Relaxed surfaces of BaCs2W2O8 (R-3m)

Miller indices refer to the conventional cell with roughly a = 6.3 Å, c = 23.0 Å. A slab's termination, or an adsorbate's site, needn't be the most stable one. Unless it was free, the lattice is the bulk crystal's, which may come from another functional.

A (0001) slab (2 Ba, 4 Cs, 16 O and 4 W atoms), relaxed in r2SCAN with the first 10 atoms held:
26
Lattice="6.2089 0 0 -3.1045 5.3771 0 0 0 30.5568" pbc="T T F"
W 0 0 12.865
O 0 1.693 13.433
O -1.639 4.531 13.433
O 1.639 4.531 13.433
Cs 3.104 1.792 14.592
Cs 0 3.585 15.964
O 1.466 0.846 17.124
O 4.743 0.846 17.124
O 3.104 3.684 17.124
W 0 0 17.692
Cs 0 0 8.296
O 3.104 0.105 9.354
O 1.643 2.636 9.354
O 4.566 2.636 9.354
W 3.104 1.792 9.933
O 0 0 11.093
Ba 0 3.585 11.361
O 3.104 1.792 11.702
O 0 3.585 18.855
Ba 3.104 1.792 19.196
O 0 0 19.464
W 0 3.585 20.624
O -1.461 2.741 21.203
O 1.461 2.741 21.203
O 0 5.272 21.203
Cs 0 0 22.261

A (01-18) slab (5 Ba, 10 Cs, 40 O and 10 W atoms), relaxed in r2SCAN with the first 23 atoms held:
65
Lattice="6.2089 0 0 0 16.3109 0 0 0 29.3194" pbc="T T F"
W 3.104 6.538 12.538
O 3.104 2.824 13.209
Cs 0 8.937 13.202
O 1.466 14.039 13.316
O 4.743 14.039 13.316
O 1.639 6.064 13.441
O 4.57 6.064 13.441
O 0 0.968 13.547
Cs 3.104 11.166 13.554
W 0 13.565 14.218
O 0 11.807 14.526
Ba 3.104 15.844 14.66
O 0 3.569 14.793
W 0 1.811 15.101
Cs 3.104 4.21 15.765
O 0 14.408 15.772
O 1.639 9.312 15.879
O 4.57 9.312 15.879
O 1.466 1.337 16.004
O 4.743 1.337 16.004
Cs 0 6.439 16.117
O 3.104 12.552 16.11
W 3.104 8.838 16.781
Cs 3.104 4.484 8.408
O 0 10.621 8.443
O 1.491 7.337 8.461
O 4.718 7.337 8.461
O 0 4.93 9.144
W 0 6.707 9.206
Ba 3.104 9.06 9.611
O 0 13.201 9.83
W 0 11.426 9.998
O 1.645 2.501 10.742
O 4.564 2.501 10.742
Cs 3.104 13.658 10.743
O 0 7.104 10.939
O 1.488 10.905 10.867
O 4.721 10.905 10.867
Cs 0 16.128 10.928
O 3.104 5.619 11.03
W 3.104 2.018 11.64
O 3.104 0.237 11.892
Ba 0 4.363 11.988
O 3.104 8.297 12.184
O 3.104 7.079 17.136
Ba 0 11.014 17.331
O 3.104 15.139 17.428
W 3.104 13.359 17.68
O 3.104 9.758 18.289
O 0 8.272 18.38
Cs 0 15.559 18.392
O 1.488 4.471 18.452
O 4.721 4.471 18.452
Cs 3.104 1.718 18.576
O 1.645 12.875 18.577
O 4.564 12.875 18.577
W 0 3.95 19.322
O 0 2.175 19.49
Ba 3.104 6.316 19.708
W 0 8.669 20.114
O 0 10.446 20.175
O 0 4.755 20.876
O 1.491 8.039 20.859
O 4.718 8.039 20.859
Cs 3.104 10.892 20.912

A (01-15) slab (3 Ba, 6 Cs, 24 O and 6 W atoms), relaxed in r2SCAN with the first 13 atoms held:
39
Lattice="6.2089 0 0 3.1045 11.864 0 0 0 26.2194" pbc="T T F"
O 3.104 0.84 11.714
O 4.743 9.49 12.187
O 7.675 9.49 12.187
O 3.104 3.649 12.368
W 3.104 1.999 13.049
Cs 3.104 6.737 13.041
Ba 3.104 11.543 13.11
Cs 6.209 4.484 13.179
W 6.209 9.223 13.171
O 6.209 7.572 13.851
O 1.639 1.731 14.032
O 4.57 1.731 14.032
O 6.209 10.381 14.506
O 6.209 5.047 8.213
O 1.48 1.86 8.922
O 4.729 1.86 8.922
O 6.209 7.871 8.99
Cs 6.209 11.024 9.358
W 6.209 6.18 9.547
Ba 3.104 3.796 9.682
Cs 3.104 8.529 9.735
W 6.209 1.402 9.795
O 3.104 11.502 10.1
O 4.722 5.86 10.513
O 7.696 5.86 10.513
O 6.209 2.18 11.387
O 3.104 9.041 14.832
O 1.618 5.361 15.707
O 4.591 5.361 15.707
O 3.104 11.584 16.119
W 3.104 9.82 16.424
Cs 6.209 2.692 16.485
Ba 6.209 7.425 16.537
W 3.104 5.042 16.672
Cs 3.104 0.198 16.861
O 3.104 3.351 17.229
O 4.585 9.362 17.297
O 7.833 9.362 17.297
O 3.104 6.175 18.007

A (11-26) slab (5 Ba, 10 Cs, 40 O and 10 W atoms), relaxed in r2SCAN with the first 35 atoms held:
65
Lattice="10.5755 0 0 -3.6453 10.1175 0 0 0 30.9222" pbc="T T F"
Cs -0.437 9.368 12.607
O 5.71 1.158 12.907
O 5.139 9.472 12.852
O -1.222 6.175 13.029
O 3.786 6.18 13.042
Ba 6.57 6.177 13.035
O 0.499 1.079 13.164
O 8.001 2.883 13.218
Cs 3.001 2.987 13.463
W 6.438 9.94 13.955
O 2.065 8.259 14.187
O 7.429 8.498 14.309
W 3.056 6.817 14.541
Cs -0.437 3.653 15.033
O 5.139 3.757 15.278
O 2.065 5.56 15.332
O 3.786 0.465 15.467
Ba 6.57 0.462 15.461
O 9.353 0.459 15.455
O 7.429 5.481 15.59
O 4.355 7.285 15.644
Cs -0.644 7.389 15.889
W 6.438 4.225 16.381
O 2.065 2.543 16.613
O 7.429 2.783 16.735
W 3.056 1.101 16.967
Cs 6.493 8.055 17.459
O 1.494 8.159 17.704
O -1.58 9.962 17.758
O 0.141 4.867 17.893
Ba 2.924 4.864 17.887
O 5.708 4.861 17.881
O 3.784 9.884 18.016
O 4.355 1.569 18.07
Cs 9.932 1.673 18.315
O 7.512 8.028 8.137
Cs 6.794 5.065 8.827
O 5.549 9.779 9.407
W 6.988 8.761 9.642
O -2.415 9.912 10.366
O -1.491 4.738 10.46
O 7.388 1.852 10.614
O 6.572 7.392 10.744
Ba -0.579 1.9 10.869
O 0.595 6.795 10.884
Cs 3.178 8.511 10.904
W -0.351 5.497 11.61
O 5.703 3.905 11.777
W 6.669 2.449 12.127
O 0.662 4.108 12.101
O -1.743 6.933 18.821
W 2.825 8.593 18.796
O 3.791 7.136 19.145
W -0.73 5.544 19.312
Cs 6.317 2.53 20.018
O 8.899 4.246 20.038
Ba -0.502 9.141 20.053
O 2.922 3.65 20.178
O 2.106 9.189 20.308
O 0.41 6.304 20.462
O 1.334 1.129 20.557
W 2.506 2.281 21.28
O 3.945 1.262 21.515
Cs 2.7 5.977 22.095
O 1.982 3.014 22.785
